Relaxed structures from a DFT study of an O vacancy holding one H in amorphous In2O3

They can include metastable forms and reference structures, such as a clean host or a free molecule. Learned potentials proposed many of the starting structures, and made any amorphous part.

A periodic cell (HIn72O107, charge +1), relaxed in HSE06:
180
Lattice="13.4645 0 0 0 13.4645 0 0 0 13.4645" pbc="T T T"
O 0.542 4.304 0.06
O 8.36 1.628 0.25
O 2.797 1.939 0.155
In 13.346 6.556 0.212
In 7.056 13.447 0.243
In 0.867 0.669 0.305
In 10.378 1.027 0.428
In 7.774 5.12 0.359
In 4.683 2.962 0.527
In 3.867 13.411 0.511
In 10.443 7.713 0.62
O 4.2 7.782 0.596
O 5.538 11.939 0.6
O 11.443 5.83 0.656
In 8.844 10.632 0.696
In 3.125 6.023 0.869
O 12.488 8.367 0.885
In 6.313 7.814 0.984
O 2.027 12.524 0.973
O 12.335 0.381 1.073
O 11.347 2.912 1.122
O 8.591 6.967 1.214
O 9.914 12.505 1.192
O 13.036 10.99 1.665
O 10.159 9.499 1.755
O 6.393 5.894 1.938
O 2.057 9.258 1.901
O 3.382 4.168 1.982
O 1.208 5.999 2.007
In 1.208 3.884 2.051
O 0.912 1.83 2.211
O 8.801 4.352 2.183
O 7.153 0.406 2.33
O 5.943 3.012 2.25
In 10.953 4.658 2.253
In 8.085 2.442 2.397
In 11.684 12.324 2.424
O 4.019 0.772 2.48
O 5.801 9.086 2.559
In 5.876 11.148 2.555
In 1.68 11.247 2.567
O 7.972 11.104 2.651
O 9.926 1.336 2.753
In 12.235 1.81 2.788
In 12.595 9.191 2.771
In 3.836 8.816 3
In 5.051 4.921 3.14
O 3.749 6.67 3.14
In 8.362 6.301 3.237
O 3.796 11 3.158
In 8.844 12.999 3.225
O 12.745 3.828 3.289
In 5.656 1.233 3.658
In 2.377 1.292 3.673
O 10.428 5.98 3.737
In 1.805 6.852 3.835
In 9.37 9.778 3.778
O 12.491 0.109 3.88
O 10.395 11.676 3.967
O 0.054 7.838 4.119
O 8.199 8.185 4.102
O 1.901 12.792 4.102
O 0.238 10.72 4.227
O 11.198 8.988 4.306
O 5.875 12.363 4.333
O 7.332 2.235 4.471
O 1.873 3.058 4.606
O 2.718 8.726 4.846
O 7.02 5.948 4.853
In 3.803 12.238 4.858
O 4.953 4.073 4.996
In 11.595 7.12 5.069
O 4.197 0.875 5.207
In 0.049 3.852 5.292
O 1.651 5.528 5.437
In 0.095 12.585 5.359
O 8.561 13.158 5.368
In 6.997 4.037 5.665
In 6.988 7.974 5.708
In 0.676 9.347 5.72
O 5.701 9.618 5.725
In 6.848 11.506 5.94
In 3.167 4.095 5.982
O 8.606 10.491 6.003
In 10.238 12.048 6.048
O 12.462 5.435 6.097
O 12.02 2.707 6.179
O 9.033 3.446 6.157
In 8.412 1.496 6.325
O 1.157 0.514 6.525
In 3.837 9.276 6.631
In 10.736 4.373 6.695
O 10.154 6.594 6.713
O 12.885 7.979 6.731
O 3.46 11.456 6.733
O 11.938 13.07 6.753
O 6.562 2.333 7.112
In 4.806 1.14 7.191
In 1.122 6.527 7.212
O 0.543 11.037 7.219
O 1.95 8.506 7.335
O 3.659 2.806 7.477
O 10.793 10.732 7.519
In 13.006 1.452 7.57
O 7.419 5.047 7.63
O 7.766 8.268 7.621
O 6.173 12.658 7.575
H 6.619 5.6 7.703
O 2.798 5.361 7.865
In 1.917 12.709 7.984
O 0.655 3.303 8.051
In 9.067 9.834 8.121
O 8.883 0.683 8.176
In 11.683 7.113 8.171
In 8.776 6.633 8.302
In 4.643 6.272 8.453
O 4.561 9.592 8.57
In 12.251 11.742 8.558
O 3.784 0.127 8.721
O 10.86 5.06 8.744
In 4.631 11.618 8.785
O 13.453 6.311 8.947
In 6.87 3.286 8.952
In 2.534 3.564 9.036
In 1.172 9.647 8.957
O 0.208 13.355 9.089
O 10.294 8.274 9.188
O 11.956 2.131 9.334
In 7.383 13.152 9.395
In 12.838 4.208 9.459
O 2.4 11.295 9.519
O 5.415 4.546 9.589
O 8.511 11.261 9.557
O 12.755 10.007 9.747
In 10.06 1.401 9.778
O 8.725 3.155 9.979
O 6.338 1.576 10.083
O 11.142 12.883 10.055
O 2.157 8.381 10.221
O 8.377 6.286 10.265
In 4.282 8.739 10.448
O 4.253 6.707 10.484
O 5.72 12.251 10.51
O 3.222 2.5 10.639
O 1.327 4.608 10.583
In 4.502 0.858 10.817
In 9.822 4.873 10.771
In 1.152 6.718 10.828
O 6.349 9.154 10.829
In 12.766 0.588 10.892
O 8.629 0.443 11.029
In 11.448 8.794 10.975
O 11.802 4.538 11.216
In 9.624 11.966 11.184
In 5.299 5.266 11.559
O 12.786 7.349 11.646
In 7.826 7.934 11.578
In 2.132 11.577 11.577
In 7.818 2.471 11.852
O 11.075 1.565 11.979
O 3.298 13.138 11.967
O 0.343 1.968 12.134
O 9.819 8.081 12.128
O 3.903 10.11 12.053
In 2.048 3.339 12.179
O 10.965 10.623 12.172
In 6.042 10.766 12.152
O 0.225 12.629 12.18
O 1.095 10.04 12.45
O 9.065 4.141 12.539
O 6.64 6.558 12.635
O 7.988 11.842 12.65
O 6.35 3.766 12.728
In 12.224 3.321 12.76
O 3.736 4.615 12.829
O 1.806 6.978 12.899
O 5.449 1.121 12.99
In 12.822 10.891 13.055
In 2.583 8.932 13.333
O 7.29 9.362 13.384

A periodic cell (HIn72O107, charge +1), relaxed in r2SCAN:
180
Lattice="13.4645 0 0 0 13.4645 0 0 0 13.4645" pbc="T T T"
O 0.568 4.32 0.093
In 7.099 0.006 0.247
O 2.817 1.951 0.227
In 0.878 0.675 0.328
O 8.398 1.674 0.252
In 7.764 5.12 0.312
In 13.378 6.541 0.304
In 10.406 1.029 0.388
In 4.725 3.013 0.494
O 11.425 5.757 0.588
O 4.201 7.874 0.614
O 5.57 11.944 0.618
In 3.873 13.41 0.56
In 10.398 7.644 0.662
In 8.893 10.611 0.723
In 3.237 6.034 0.919
In 6.335 7.804 0.934
O 12.431 8.293 0.966
O 2.011 12.478 0.961
O 12.33 0.345 1.059
O 11.353 2.882 1.104
O 9.912 12.504 1.219
O 8.478 6.97 1.315
O 6.019 5.753 1.471
O 13.013 10.946 1.643
O 2.033 9.221 1.886
O 10.109 9.406 1.872
O 3.416 4.147 1.984
O 1.24 5.996 2.05
In 1.248 3.874 2.124
O 0.886 1.809 2.224
O 8.788 4.369 2.15
In 10.949 4.631 2.236
O 7.204 0.419 2.328
O 5.919 2.962 2.304
In 8.093 2.455 2.437
In 11.708 12.307 2.452
O 3.979 0.663 2.553
O 5.864 9.019 2.6
In 5.89 11.101 2.564
In 1.65 11.191 2.563
O 7.978 11.065 2.71
O 9.945 1.361 2.813
In 12.21 1.807 2.818
In 12.454 9.196 2.822
In 3.849 8.782 2.95
In 5.132 4.894 3.121
O 3.814 10.963 3.132
O 3.762 6.65 3.187
In 8.879 12.983 3.225
O 12.71 3.842 3.293
In 8.412 6.297 3.323
In 5.663 1.155 3.658
In 2.321 1.251 3.723
O 10.458 6.037 3.676
O 12.517 0.1 3.902
In 1.787 6.865 3.886
In 9.235 9.709 3.916
O 10.397 11.642 3.977
O 13.456 7.836 4.144
O 1.886 12.72 4.108
O 0.149 10.693 4.206
O 5.884 12.449 4.296
O 6.807 5.512 4.361
O 8.101 8.045 4.423
O 11.109 9.008 4.437
O 7.29 2.241 4.522
O 1.768 3.077 4.54
O 2.669 8.76 4.827
In 3.823 12.241 4.819
In 11.559 7.129 5.118
O 4.155 0.933 5.232
In 13.384 3.875 5.345
O 4.63 4.433 5.28
In 0.103 12.54 5.385
O 8.554 13.154 5.379
H 4.678 5.381 5.498
O 1.555 5.559 5.514
In 0.588 9.34 5.742
O 5.617 9.901 5.655
In 6.917 4.022 5.762
In 6.668 8.101 5.906
In 6.898 11.629 5.934
O 8.608 10.496 6.016
O 11.843 2.644 6.114
O 12.31 5.446 6.101
In 10.264 12.035 6.054
In 2.739 3.89 6.239
In 8.407 1.5 6.338
O 8.897 3.507 6.356
O 1.194 0.552 6.468
In 3.769 9.399 6.577
O 3.442 11.562 6.743
In 10.672 4.346 6.751
O 10.023 6.569 6.754
O 12.862 7.957 6.804
O 11.948 13.088 6.768
O 6.522 2.312 7.126
In 4.801 1.091 7.231
O 0.536 11.068 7.189
In 1.223 6.574 7.309
O 1.944 8.573 7.357
In 13.023 1.481 7.463
O 10.837 10.715 7.528
O 3.613 2.719 7.621
O 0.684 3.518 7.576
O 6.958 5.162 7.634
O 6.198 12.726 7.598
O 7.662 8.384 7.766
O 3.059 5.481 7.862
In 1.952 12.732 7.976
O 8.965 0.694 8.169
In 5.077 6.243 8.18
In 8.507 6.559 8.165
In 11.612 7.071 8.207
In 9.106 9.829 8.173
O 4.609 9.607 8.493
In 12.287 11.757 8.567
O 10.973 5.03 8.747
O 3.802 0.108 8.796
In 4.677 11.626 8.814
In 6.9 3.35 8.926
O 0.026 6.345 8.988
In 1.201 9.611 9.049
O 0.255 13.385 9.057
O 12.105 2.183 9.279
In 3.133 3.824 9.298
In 13.005 4.202 9.34
O 10.32 8.319 9.262
In 7.44 13.201 9.402
O 2.433 11.267 9.521
O 5.219 4.384 9.605
O 8.56 11.32 9.563
In 10.148 1.454 9.765
O 12.803 10.061 9.826
O 8.795 3.209 9.913
O 6.41 1.623 10.084
O 11.198 12.924 10.065
O 8.377 6.252 10.178
O 4.854 6.83 10.162
O 2.268 8.258 10.22
In 4.36 8.777 10.393
O 1.47 4.587 10.501
O 5.765 12.305 10.539
In 9.928 4.934 10.722
O 3.282 2.442 10.785
O 6.426 9.294 10.772
In 12.847 0.64 10.863
In 4.594 0.835 10.878
In 1.107 6.693 10.886
O 8.69 0.494 11.038
In 11.457 8.805 11.02
O 11.947 4.574 11.141
In 9.662 12.006 11.205
In 7.863 7.977 11.441
In 5.373 5.322 11.53
In 2.167 11.59 11.586
O 12.795 7.375 11.724
In 7.903 2.492 11.807
O 11.1 1.627 11.921
O 3.923 10.115 12.021
O 3.335 13.136 12.012
O 0.356 1.998 12.165
In 2.053 3.338 12.233
O 9.823 8.01 12.15
O 10.933 10.621 12.241
In 6.075 10.802 12.189
O 0.263 12.658 12.159
O 1.078 10.019 12.38
O 9.136 4.191 12.495
O 6.728 6.614 12.531
O 6.39 3.76 12.646
O 8.036 11.867 12.67
In 12.221 3.399 12.756
O 3.767 4.679 12.769
O 1.841 6.944 12.922
O 5.469 1.133 13.027
In 12.839 10.944 13.03
In 2.566 8.935 13.303
O 7.321 9.384 13.383

A periodic cell (HIn72O107, charge +1), relaxed in HSE06:
180
Lattice="13.4645 0 0 0 13.4645 0 0 0 13.4645" pbc="T T T"
O 0.561 4.309 0.072
O 8.391 1.662 0.242
O 2.824 1.959 0.214
In 7.088 0.011 0.257
In 0.869 0.678 0.328
In 7.77 5.125 0.31
In 13.344 6.561 0.306
In 10.395 1.036 0.407
In 4.725 3.024 0.491
O 4.207 7.792 0.476
O 11.409 5.798 0.618
O 5.563 11.962 0.636
In 3.873 13.433 0.563
In 10.379 7.677 0.67
In 8.823 10.622 0.766
In 3.197 6.029 0.901
In 6.296 7.797 0.915
O 12.413 8.307 0.991
O 2.016 12.518 0.989
O 12.323 0.351 1.064
O 11.362 2.893 1.091
O 9.901 12.505 1.232
O 8.476 6.969 1.312
O 6.046 5.763 1.485
O 13.011 10.958 1.651
O 2.094 9.262 1.863
O 10.06 9.423 1.866
O 3.399 4.167 1.973
In 1.221 3.879 2.086
O 8.789 4.354 2.13
O 1.209 5.984 2.054
O 0.888 1.825 2.213
In 10.941 4.632 2.229
O 7.207 0.432 2.334
O 5.904 2.967 2.3
In 8.08 2.462 2.445
In 11.692 12.308 2.445
O 3.982 0.688 2.555
O 5.786 9.036 2.55
In 5.859 11.106 2.571
In 1.661 11.212 2.566
O 7.946 11.075 2.741
O 9.935 1.363 2.793
In 12.209 1.8 2.804
In 12.478 9.204 2.834
In 3.817 8.801 3.02
In 5.127 4.902 3.104
O 3.73 6.669 3.151
O 3.797 10.977 3.188
In 8.875 12.989 3.228
O 12.699 3.817 3.292
In 8.398 6.305 3.311
In 5.663 1.155 3.66
In 2.322 1.267 3.697
O 10.432 6.024 3.673
O 12.514 0.093 3.884
In 1.775 6.831 3.891
In 9.228 9.704 3.922
O 10.387 11.641 3.974
O 0.01 7.842 4.138
O 1.884 12.752 4.109
O 0.181 10.685 4.208
O 6.821 5.467 4.334
O 5.871 12.445 4.305
O 8.064 8.053 4.416
O 11.102 8.976 4.4
O 7.276 2.238 4.524
O 1.765 3.056 4.574
In 3.81 12.272 4.841
O 2.673 8.73 4.871
In 11.565 7.109 5.094
O 4.169 0.935 5.24
In 13.384 3.845 5.348
O 4.624 4.454 5.261
In 0.102 12.547 5.379
O 8.566 13.169 5.379
H 4.692 5.393 5.493
O 1.554 5.559 5.534
O 5.618 9.894 5.696
In 6.936 4.022 5.762
In 0.589 9.336 5.757
In 6.68 8.118 5.947
In 6.893 11.631 5.93
O 12.284 5.412 6.035
O 8.603 10.513 6.01
In 10.262 12.041 6.043
O 11.856 2.634 6.139
In 2.749 3.902 6.236
In 8.392 1.498 6.348
O 8.912 3.488 6.328
O 1.177 0.534 6.494
In 3.765 9.415 6.602
In 10.678 4.329 6.747
O 3.437 11.563 6.745
O 10.037 6.554 6.771
O 12.873 7.917 6.777
O 11.945 13.081 6.753
O 6.517 2.316 7.13
In 4.793 1.103 7.233
O 0.532 11.075 7.155
In 1.249 6.58 7.324
O 1.939 8.583 7.384
In 13.018 1.467 7.478
O 10.829 10.739 7.521
O 3.619 2.737 7.615
O 0.672 3.511 7.592
O 6.981 5.137 7.649
O 6.202 12.72 7.598
O 7.717 8.391 7.77
O 3.075 5.483 7.864
In 1.941 12.719 7.979
O 8.941 0.706 8.179
In 5.096 6.239 8.168
In 8.511 6.551 8.156
In 11.624 7.059 8.197
In 9.134 9.838 8.19
O 4.584 9.63 8.519
In 12.298 11.745 8.553
O 11.002 5.008 8.732
O 3.799 0.105 8.781
In 4.682 11.641 8.813
In 6.887 3.332 8.935
O 0.035 6.34 8.979
In 1.232 9.597 9.09
O 0.247 13.365 9.062
O 12.097 2.16 9.289
In 3.143 3.828 9.296
In 13.008 4.191 9.333
O 10.383 8.342 9.25
In 7.443 13.191 9.411
O 2.42 11.276 9.529
O 5.225 4.38 9.617
O 8.577 11.32 9.575
In 10.146 1.43 9.764
O 12.831 10.053 9.795
O 8.783 3.191 9.915
O 6.405 1.612 10.094
O 4.9 6.83 10.145
O 11.196 12.916 10.055
O 8.462 6.283 10.167
O 2.284 8.236 10.252
In 4.39 8.763 10.401
O 1.478 4.59 10.498
O 5.771 12.298 10.532
In 9.936 4.895 10.701
O 3.275 2.434 10.766
O 6.447 9.281 10.796
In 12.839 0.615 10.864
In 4.594 0.839 10.883
In 1.092 6.686 10.895
O 8.695 0.485 11.032
In 11.468 8.823 11.015
O 11.941 4.534 11.134
In 9.671 12.005 11.213
In 7.878 7.964 11.444
In 5.369 5.328 11.538
In 2.187 11.596 11.586
O 12.785 7.381 11.716
In 7.903 2.497 11.815
O 11.108 1.594 11.94
O 3.941 10.109 12.005
O 3.367 13.121 12.02
O 0.366 1.977 12.155
In 2.057 3.327 12.218
O 9.812 8.105 12.173
O 11.008 10.653 12.185
In 6.077 10.798 12.191
O 0.285 12.663 12.166
O 1.111 10.045 12.406
O 9.116 4.199 12.473
O 6.75 6.601 12.518
O 6.387 3.764 12.648
In 12.237 3.357 12.737
O 8.034 11.871 12.687
O 3.764 4.674 12.758
O 1.792 6.948 12.938
O 5.467 1.139 13.036
In 12.867 10.958 13.039
In 2.59 8.923 13.287
O 7.27 9.403 13.42
